Relaxed structures from a DFT study of Mg on Ga's site next to Sc on Ga's site in GaN (P63mc)

They can include metastable forms, forms that only their symmetry keeps from distorting, and reference structures, such as a clean host or a free molecule. Many lattices were held, and may come from another functional. Learned potentials proposed many of the starting structures, and made any amorphous part.

A supercell with the defect (34 Ga, 1 Mg, 36 N and 1 Sc atoms, charge -1), relaxed in HSE06:
72
Lattice="-7.9599 2.7574 5.1846 7.9599 -2.7574 5.1846 4.7759 8.2721 5.1846" pbc="T T T"
N 0.028 1.846 1.951
Ga -1.551 0.925 2.59
Ga 1.606 0.909 2.594
N 6.381 -1.843 4.537
N -1.565 0.92 4.546
N 4.779 0.927 4.537
N -3.178 3.672 4.549
N -0.003 3.684 4.542
N 3.176 3.658 4.543
N 1.596 0.938 4.552
Ga 4.81 -0.908 5.169
Ga -3.177 1.822 5.195
Ga 0.007 1.847 5.186
Ga 3.187 1.832 5.188
Ga 6.364 1.85 5.186
Ga -1.598 4.596 5.183
Ga 1.595 4.589 5.181
Ga 4.76 4.609 5.172
Ga 3.181 7.34 5.177
N 4.889 -0.862 7.102
N 3.197 1.829 7.136
N -0.02 1.866 7.13
N 6.382 1.859 7.138
N -4.769 4.596 7.133
N -1.606 4.583 7.134
N 1.604 4.567 7.136
N 4.769 4.596 7.134
N -0.001 7.229 7.106
N 3.175 7.352 7.14
N -3.182 1.836 7.157
N 7.955 4.591 7.156
N 6.366 7.353 7.236
Sc 0.003 9.192 7.733
Ga -1.59 0.918 7.772
Ga 4.803 0.936 7.779
Ga 7.965 0.921 7.772
Ga 1.568 0.955 7.788
Ga -3.19 3.671 7.77
Ga -0.008 3.685 7.78
Ga 3.195 3.664 7.779
Ga 6.361 3.689 7.772
Ga 9.541 3.673 7.777
Ga -4.773 6.427 7.777
Ga -1.607 6.409 7.78
Ga 1.602 6.399 7.779
Ga 4.782 6.44 7.777
Ga 7.947 6.44 7.791
N 1.593 1.006 9.701
N -0.013 3.696 9.732
N 3.196 3.683 9.73
N 6.352 3.674 9.722
N 9.537 3.666 9.725
N -1.598 6.439 9.734
N 1.596 6.411 9.732
N 4.758 6.427 9.735
N -3.265 9.152 9.702
N 7.966 6.431 9.783
N 0.079 9.146 9.754
Ga 0.017 1.844 10.36
Ga 3.174 1.837 10.357
Ga 1.596 4.583 10.367
Ga 4.772 4.6 10.372
Ga 7.952 4.563 10.358
Ga 0.009 7.354 10.379
Ga 3.174 7.352 10.363
Ga 6.336 7.371 10.352
Mg -1.599 10.113 10.376
N 1.597 4.591 12.321
N 4.774 4.592 12.32
N 3.146 7.359 12.31
N 6.257 7.416 12.294
Ga 4.727 6.441 12.972

A supercell with the defect (34 Ga, 1 Mg, 36 N and 1 Sc atoms, charge -1), relaxed in PBEsol:
72
Lattice="-7.9599 2.7574 5.1846 7.9599 -2.7574 5.1846 4.7759 8.2721 5.1846" pbc="T T T"
N 0.028 1.845 1.951
Ga -1.552 0.923 2.591
Ga 1.606 0.91 2.595
N 6.381 -1.843 4.537
N -1.564 0.92 4.545
N 4.779 0.926 4.536
N -3.179 3.672 4.549
N -0.004 3.685 4.542
N 3.175 3.657 4.543
N 1.597 0.938 4.552
Ga 4.809 -0.909 5.17
Ga -3.176 1.821 5.193
Ga 0.007 1.846 5.187
Ga 3.187 1.831 5.189
Ga 6.362 1.85 5.187
Ga -1.598 4.596 5.184
Ga 1.595 4.589 5.182
Ga 4.758 4.608 5.173
Ga 3.179 7.339 5.178
N 4.89 -0.863 7.101
N 3.197 1.829 7.136
N -0.02 1.867 7.13
N 6.381 1.859 7.138
N -4.769 4.596 7.132
N -1.607 4.585 7.134
N 1.605 4.567 7.136
N 4.769 4.597 7.133
N 0 7.229 7.107
N 3.176 7.352 7.139
N -3.181 1.836 7.154
N 7.955 4.591 7.153
N 6.366 7.353 7.233
Sc 0.004 9.192 7.729
Ga -1.589 0.919 7.773
Ga 4.802 0.935 7.781
Ga 7.964 0.921 7.774
Ga 1.569 0.956 7.789
Ga -3.189 3.671 7.771
Ga -0.008 3.687 7.781
Ga 3.195 3.664 7.78
Ga 6.361 3.69 7.772
Ga 9.541 3.673 7.777
Ga -4.773 6.428 7.778
Ga -1.608 6.411 7.782
Ga 1.603 6.4 7.78
Ga 4.783 6.44 7.778
Ga 7.948 6.44 7.791
N 1.593 1.008 9.701
N -0.014 3.697 9.732
N 3.196 3.683 9.729
N 6.352 3.675 9.721
N 9.536 3.667 9.724
N -1.599 6.44 9.734
N 1.596 6.409 9.732
N 4.759 6.428 9.735
N 0.082 9.144 9.746
N -3.266 9.152 9.702
N 7.966 6.431 9.78
Ga 0.015 1.845 10.362
Ga 3.175 1.838 10.358
Ga 1.596 4.582 10.368
Ga 4.772 4.6 10.373
Ga 7.951 4.564 10.359
Ga 0.009 7.353 10.377
Ga 3.174 7.351 10.364
Ga 6.337 7.37 10.354
Mg -1.598 10.112 10.372
N 1.596 4.59 12.321
N 4.773 4.593 12.319
N 3.146 7.359 12.309
N 6.257 7.416 12.296
Ga 4.728 6.44 12.973

A supercell with the defect (34 Ga, 1 Mg, 36 N and 1 Sc atoms, charge -1), relaxed in RPBE:
72
Lattice="-7.9599 2.7574 5.1846 7.9599 -2.7574 5.1846 4.7759 8.2721 5.1846" pbc="T T T"
N 0.028 1.845 1.951
Ga -1.553 0.923 2.592
Ga 1.607 0.908 2.592
N 6.381 -1.844 4.537
N -1.567 0.92 4.546
N 1.596 0.938 4.549
N 4.779 0.926 4.536
N -3.179 3.671 4.549
N -0.003 3.685 4.542
N 3.177 3.658 4.544
Ga 4.808 -0.91 5.17
Ga -3.18 1.821 5.193
Ga 0.007 1.847 5.186
Ga 3.187 1.831 5.189
Ga 6.362 1.85 5.188
Ga -1.598 4.596 5.184
Ga 1.596 4.59 5.182
Ga 4.76 4.611 5.173
Ga 3.182 7.34 5.178
N 4.885 -0.865 7.103
N 3.196 1.827 7.136
N -0.019 1.866 7.13
N 6.381 1.859 7.138
N -4.769 4.597 7.132
N -1.606 4.585 7.134
N 1.605 4.567 7.136
N 4.769 4.597 7.132
N -0.001 7.234 7.108
N 3.175 7.352 7.139
N -3.182 1.835 7.154
N 7.955 4.592 7.153
N 6.366 7.353 7.219
Sc 0.002 9.193 7.731
Ga -1.589 0.918 7.772
Ga 4.801 0.934 7.782
Ga 7.964 0.92 7.774
Ga 1.57 0.953 7.791
Ga -3.19 3.671 7.771
Ga -0.007 3.687 7.782
Ga 3.195 3.663 7.78
Ga 6.361 3.69 7.772
Ga 9.541 3.673 7.777
Ga -4.772 6.428 7.778
Ga -1.607 6.412 7.783
Ga 1.603 6.401 7.781
Ga 4.784 6.441 7.774
Ga 7.946 6.441 7.79
N 1.593 0.994 9.706
N -0.014 3.694 9.733
N 3.196 3.682 9.73
N 6.352 3.675 9.721
N 9.538 3.667 9.725
N -1.598 6.44 9.735
N 1.594 6.411 9.732
N 4.759 6.428 9.732
N -3.254 9.159 9.707
N 0.069 9.151 9.748
N 7.965 6.432 9.779
Ga 0.016 1.841 10.361
Ga 3.173 1.835 10.358
Ga 1.595 4.582 10.368
Ga 4.772 4.6 10.373
Ga 7.952 4.566 10.359
Ga 0.007 7.357 10.377
Ga 3.174 7.351 10.363
Ga 6.337 7.37 10.353
Mg -1.597 10.112 10.373
N 1.597 4.591 12.321
N 4.775 4.594 12.32
N 3.147 7.358 12.309
N 6.26 7.414 12.295
Ga 4.73 6.441 12.975

A supercell with the defect (34 Ga, 1 Mg, 36 N and 1 Sc atoms, charge -1), relaxed in r2SCAN:
72
Lattice="-7.9599 2.7574 5.1846 7.9599 -2.7574 5.1846 4.7759 8.2721 5.1846" pbc="T T T"
N 0.029 1.845 1.95
Ga -1.552 0.924 2.591
Ga 1.606 0.908 2.594
N 6.381 -1.844 4.537
N -1.566 0.92 4.545
N 4.779 0.927 4.536
N -3.179 3.672 4.549
N -0.003 3.684 4.542
N 3.176 3.658 4.544
N 1.596 0.938 4.55
Ga 4.81 -0.908 5.169
Ga -3.179 1.822 5.194
Ga 0.007 1.847 5.186
Ga 3.187 1.833 5.188
Ga 6.364 1.851 5.188
Ga -1.597 4.596 5.184
Ga 1.596 4.59 5.183
Ga 4.76 4.609 5.173
Ga 3.181 7.34 5.178
N 4.888 -0.86 7.101
N 3.197 1.83 7.135
N -0.019 1.865 7.13
N 6.384 1.86 7.138
N -4.768 4.597 7.132
N -1.605 4.582 7.134
N 1.604 4.568 7.136
N 4.769 4.596 7.133
N -0.003 7.227 7.105
N 3.176 7.353 7.14
N -3.185 1.835 7.156
N 7.955 4.595 7.154
N 6.368 7.352 7.227
Sc 0.004 9.19 7.728
Ga -1.591 0.918 7.773
Ga 4.802 0.938 7.781
Ga 7.965 0.92 7.774
Ga 1.569 0.954 7.789
Ga -3.19 3.67 7.771
Ga -0.007 3.685 7.781
Ga 3.194 3.664 7.78
Ga 6.361 3.69 7.772
Ga 9.54 3.673 7.777
Ga -4.774 6.427 7.778
Ga -1.609 6.409 7.782
Ga 1.602 6.4 7.78
Ga 4.783 6.44 7.776
Ga 7.946 6.44 7.794
N 1.594 1 9.703
N -0.013 3.694 9.732
N 3.195 3.683 9.73
N 6.351 3.673 9.721
N 9.538 3.666 9.724
N -1.598 6.439 9.734
N 1.595 6.411 9.732
N 4.758 6.427 9.733
N -3.259 9.154 9.705
N 7.965 6.431 9.783
N 0.074 9.149 9.75
Ga 0.017 1.843 10.361
Ga 3.175 1.837 10.358
Ga 1.596 4.584 10.368
Ga 4.772 4.6 10.373
Ga 7.952 4.564 10.358
Ga 0.008 7.357 10.377
Ga 3.174 7.352 10.364
Ga 6.337 7.371 10.354
Mg -1.598 10.113 10.374
N 1.597 4.592 12.321
N 4.774 4.593 12.32
N 3.146 7.359 12.309
N 6.256 7.415 12.294
Ga 4.728 6.44 12.974
